Relaxed surfaces of LaTaNi2Si2 (P-3m1)

Miller indices refer to the conventional cell with roughly a = 4.0 Å, c = 7.5 Å. A slab's termination, or an adsorbate's site, needn't be the most stable one. Unless it was free, the lattice is the bulk crystal's, which may come from another functional.

A (0001) slab (2 La, 4 Ni, 4 Si and 2 Ta atoms), relaxed in r2SCAN with the first 4 atoms held:
12
Lattice="4.0579 0 0 -2.0289 3.5142 0 0 0 27.8126" pbc="T T F"
Ta 0 0 11.398
Ni 2.029 1.171 12.533
Si 0 2.343 12.837
La 0 0 14.975
La 0 0 7.991
Si 2.029 1.171 9.899
Ni 0 2.343 10.256
Si 2.029 1.171 17.153
Ni 0 2.343 17.363
Ta 0 0 18.632
Ni 2.029 1.171 19.67
Si 0 2.343 19.933
